Relaxed surfaces of Cu3SSe2 (P63/mmc)

Miller indices refer to the conventional cell with roughly a = 3.8 Å, c = 17.2 Å. A slab's termination, or an adsorbate's site, needn't be the most stable one. Unless it was free, the lattice is the bulk crystal's, which may come from another functional.

A (11-25) slab (42 Cu, 14 S and 28 Se atoms), relaxed in r2SCAN+rVV10 with the first 31 atoms held:
84
Lattice="6.7076 0 0 3.3538 19.5615 0 0 0 25.7484" pbc="T T F"
Cu 5.59 0.887 10.725
Cu 4.472 5.258 10.986
Se 3.354 1.558 11.107
S 5.59 17.504 11.276
Cu 7.825 17.504 11.276
Se 6.708 13.889 11.446
Cu 7.825 10.189 11.566
Cu 8.943 14.559 11.828
Se 3.354 10.859 11.948
Cu 2.236 7.244 12.118
S 4.472 7.244 12.118
Se 3.354 3.629 12.287
Cu 5.59 19.49 12.408
Cu 1.118 4.299 12.669
Se 6.708 0.599 12.79
Cu 4.472 16.546 12.959
S 8.943 16.546 12.959
Se 3.354 12.931 13.128
Cu 4.472 9.23 13.249
Cu 5.59 13.601 13.51
Se 6.708 9.901 13.631
S 1.118 6.286 13.8
Cu 5.59 6.286 13.8
Se 6.708 2.671 13.969
Cu 8.943 18.532 14.09
Cu 4.472 3.341 14.351
Se 6.708 19.202 14.472
S 5.59 15.587 14.641
Cu 7.825 15.587 14.641
Se 6.708 11.972 14.811
Cu 7.825 8.272 14.931
Se 6.535 5.929 7.003
S 7.732 10.593 7.21
Se 3.367 3.595 7.73
S 5.614 19.494 7.738
Cu 5.69 3.927 7.817
Se 7.076 14.874 7.983
Cu 4.975 7.173 8.151
Cu 6.043 9.682 8.179
Cu 7.809 12.609 8.174
Se 3.453 12.892 8.46
Cu 1.782 9.266 8.784
Cu 2.343 1.812 8.916
Se 3.202 5.624 8.934
S 4.064 9.105 8.866
Cu 7.236 18.723 8.913
Cu 8.492 16.346 9.012
Cu 7.575 6.347 9.061
Se 6.754 2.506 9.381
Cu 4.762 18.444 9.443
S 9.222 18.365 9.7
Cu 4.449 11.218 9.812
Se 3.531 14.87 9.781
Cu 5.859 15.567 9.887
Se 6.696 11.846 10.235
Cu 5.496 8.335 10.424
S 7.716 8.121 10.53
Se 6.709 4.565 10.623
Cu 2.208 12.69 15.246
Se 3.358 8.979 15.285
S 4.24 5.443 15.353
Cu 1.977 5.09 15.486
Se 3.346 1.698 15.71
Cu 5.803 17.431 16.018
Cu 1.061 2.432 16.099
Cu 6.027 4.598 16.209
S 9.222 14.749 16.228
Se 3.492 18.217 16.171
Se 3.392 11.034 16.524
Cu 4.765 14.651 16.484
Cu 4.303 7.193 16.828
Cu 8.365 16.742 16.919
Se 6.619 7.888 17.013
Cu 5.682 11.736 16.984
Cu 7.243 14.352 17.033
Cu 4.422 0.326 17.325
Se 6.725 0.691 17.375
S 1.099 4.325 17.389
Cu 1.819 6.454 17.684
Cu 2.291 9.681 18.123
Se 6.785 17.944 18.092
Se 6.69 9.957 18.188
S 5.601 13.592 18.191
Se 3.308 7.749 18.873

A (11-27) slab (42 Cu, 14 S and 28 Se atoms), relaxed in r2SCAN+rVV10 with the first 34 atoms held:
84
Lattice="6.7076 0 0 3.3538 21.7402 0 0 0 24.7651" pbc="T T F"
Cu 2.236 5.11 10.401
Cu 1.118 2.115 10.49
S 5.59 2.115 10.49
Cu 5.59 20.861 10.579
Se 6.708 5.713 10.882
Se 3.354 8.784 10.855
Cu 2.236 12.382 11.247
S 4.472 12.382 11.247
Cu 7.825 15.376 11.158
Cu 7.825 9.387 11.336
Se 3.354 15.979 11.639
Se 6.708 19.05 11.612
Cu 5.59 3.902 11.915
S 2.236 0.908 12.004
Cu 4.472 0.908 12.004
Cu 8.943 19.654 12.093
Se 3.354 4.506 12.396
Se 6.708 7.577 12.369
Cu 4.472 14.169 12.672
Cu 4.472 8.18 12.85
Cu 5.59 11.174 12.761
S 7.825 11.174 12.761
Se 3.354 17.843 13.126
Se 6.708 14.772 13.153
Cu 2.236 2.695 13.429
Cu 4.472 21.441 13.518
S 8.943 21.441 13.518
Cu 5.59 18.447 13.607
Se 6.708 3.299 13.91
Se 3.354 6.37 13.883
Cu 7.825 12.962 14.186
Cu 2.236 9.967 14.275
S 4.472 9.967 14.275
Cu 1.118 6.973 14.364
Se 0.438 0.63 7.11
Se 3.242 10.607 7.47
S 5.635 4.46 7.592
Cu 7.047 2.814 7.827
Se 6.724 8.212 7.857
Cu 2.333 8.544 7.975
S 4.421 14.846 7.985
Cu 2.352 1.256 8.336
Se 3.457 18.497 8.492
Se 6.783 21.019 8.484
Cu 5.53 0.252 8.784
Cu 4.447 3.041 8.783
Cu 5.71 6.296 8.791
Cu 8.404 11.648 8.82
S 2.24 3.397 8.972
Cu 2.623 14.269 8.984
Se 3.401 6.926 9.332
Se 6.567 10.05 9.343
Cu 4.499 16.535 9.417
Cu 8.824 16.854 9.429
Cu 4.242 10.79 9.588
Cu 5.258 13.606 9.57
S 7.519 13.457 9.839
Se 6.639 17.177 10.119
Se 3.317 20.248 10.074
Se 6.776 16.646 14.646
Se 3.39 13.575 14.691
S 5.896 20.365 14.926
Cu 5.819 1.293 15.177
Cu 8.158 20.217 15.195
Cu 4.591 16.968 15.336
Cu 8.916 17.287 15.348
Se 3.495 2.033 15.422
Se 6.66 5.156 15.433
S 7.822 8.685 15.793
Cu 4.085 19.554 15.781
Cu 1.658 0.435 15.945
Cu 4.352 5.786 15.974
Cu 5.614 9.042 15.982
Cu 4.532 11.831 15.981
Se 6.632 12.804 16.281
Se 3.25 15.325 16.273
Cu 7.709 10.826 16.429
Cu 1.021 3.539 16.79
S 8.994 18.976 16.78
Se 3.337 3.87 16.908
Cu 3.014 9.268 16.938
S 4.426 7.623 17.173
Se 6.819 1.475 17.295
Se 2.915 11.453 17.655
